Relaxed crystal structures

Zr3Pb2C2 (R-3m), relaxed in r2SCAN:
{"group": "R-3m", "cell": {"a": 3.408, "c": 38.827}, "sites": [["Zr", "3a", 0, 0, 0], ["Zr", "6c", 0, 0, 0.3988], ["C", "6c", 0, 0, 0.2972], ["Pb", "6c", 0, 0, 0.131]]}

Zr6Pb2C5 (P-3m1), relaxed in r2SCAN:
{"group": "P-3m1", "cell": {"a": 3.361, "c": 21.55}, "sites": [["C", "1a", 0, 0, 0], ["Zr", "2d", "1/3", "2/3", 0.062], ["C", "2d", "2/3", "1/3", 0.1263], ["Zr", "2c", 0, 0, 0.1854], ["C", "2d", "1/3", "2/3", 0.2543], ["Zr", "2d", "2/3", "1/3", 0.3078], ["Pb", "2c", 0, 0, 0.426]]}

Zr4Pb2C3 (R-3m), relaxed in r2SCAN:
{"group": "R-3m", "cell": {"a": 3.376, "c": 48.171}, "sites": [["C", "3a", 0, 0, 0], ["Zr", "6c", 0, 0, 0.3604], ["C", "6c", 0, 0, 0.2758], ["Zr", "6c", 0, 0, 0.0813], ["Pb", "6c", 0, 0, 0.4672]]}

Sc2Zr4Pb2C5 (P-3m1), relaxed in r2SCAN:
{"group": "P-3m1", "cell": {"a": 3.392, "c": 21.071}, "sites": [["C", "1a", 0, 0, 0], ["Sc", "2d", "1/3", "2/3", 0.0608], ["C", "2d", "2/3", "1/3", 0.1333], ["Zr", "2c", 0, 0, 0.1853], ["C", "2d", "1/3", "2/3", 0.2623], ["Zr", "2d", "2/3", "1/3", 0.3128], ["Pb", "2c", 0, 0, 0.4295]]}

ScZr6Pb2C6 (R-3m), relaxed in r2SCAN:
{"group": "R-3m", "cell": {"a": 3.376, "c": 71.379}, "sites": [["Sc", "3a", 0, 0, 0], ["C", "6c", 0, 0, 0.3529], ["Zr", "6c", 0, 0, 0.2968], ["C", "6c", 0, 0, 0.0573], ["Zr", "6c", 0, 0, 0.4075], ["C", "6c", 0, 0, 0.2376], ["Zr", "6c", 0, 0, 0.1114], ["Pb", "6c", 0, 0, 0.4791]]}

Hf2Zr4Pb3C4 (P-6m2), relaxed in r2SCAN:
{"group": "P-6m2", "cell": {"a": 3.368, "c": 23.416}, "sites": [["Pb", "1a", 0, 0, 0], ["Zr", "2h", "1/3", "2/3", 0.1067], ["C", "2i", "2/3", "1/3", 0.1567], ["Hf", "2g", 0, 0, 0.2149], ["C", "2h", "1/3", "2/3", 0.2727], ["Zr", "2i", "2/3", "1/3", 0.323], ["Pb", "2g", 0, 0, 0.4321]]}

Hf2Zr4Pb2SnC4 (P-6m2), relaxed in r2SCAN:
{"group": "P-6m2", "cell": {"a": 3.359, "c": 23.341}, "sites": [["Sn", "1a", 0, 0, 0], ["Zr", "2h", "1/3", "2/3", 0.1041], ["C", "2i", "2/3", "1/3", 0.155], ["Hf", "2g", 0, 0, 0.2131], ["C", "2h", "1/3", "2/3", 0.2713], ["Zr", "2i", "2/3", "1/3", 0.322], ["Pb", "2g", 0, 0, 0.4317]]}

Hf2Zr4Pb2SnC4 (P-6m2), relaxed in PBEsol:
{"group": "P-6m2", "cell": {"a": 3.33, "c": 23.121}, "sites": [["Sn", "1a", 0, 0, 0], ["Zr", "2h", "1/3", "2/3", 0.1044], ["C", "2i", "2/3", "1/3", 0.1555], ["Hf", "2g", 0, 0, 0.2137], ["C", "2h", "1/3", "2/3", 0.272], ["Zr", "2i", "2/3", "1/3", 0.3228], ["Pb", "2g", 0, 0, 0.4323]]}

Hf2Zr4Pb2SnC4 (P3m1), relaxed in r2SCAN:
{"group": "P3m1", "cell": {"a": 3.373, "c": 22.85}, "sites": [["Pb", "1a", 0, 0, 0], ["Zr", "1b", "1/3", "2/3", 0.1092], ["C", "1c", "2/3", "1/3", 0.1608], ["Hf", "1a", 0, 0, 0.2201], ["C", "1b", "1/3", "2/3", 0.2793], ["Zr", "1c", "2/3", "1/3", 0.3317], ["Sn", "1a", 0, 0, 0.4346], ["Pb", "1a", 0, 0, 0.5617], ["Zr", "1c", "2/3", "1/3", 0.6691], ["C", "1b", "1/3", "2/3", 0.7204], ["Hf", "1a", 0, 0, 0.78], ["C", "1c", "2/3", "1/3", 0.8391], ["Zr", "1b", "1/3", "2/3", 0.8905]]}

Hf2Zr4Pb2SnC4 (R3m), relaxed in r2SCAN:
{"group": "R3m", "cell": {"a": 3.355, "c": 70.059}, "sites": [["Sn", "3a", 0, 0, 0], ["Zr", "3a", 0, 0, 0.3681], ["C", "3a", 0, 0, 0.7193], ["Zr", "3a", 0, 0, 0.0706], ["Pb", "3a", 0, 0, 0.4403], ["Pb", "3a", 0, 0, 0.4854], ["Zr", "3a", 0, 0, 0.1883], ["C", "3a", 0, 0, 0.8717], ["Hf", "3a", 0, 0, 0.5586], ["C", "3a", 0, 0, 0.2435], ["Hf", "3a", 0, 0, 0.9284], ["C", "3a", 0, 0, 0.6153], ["Zr", "3a", 0, 0, 0.2988]]}
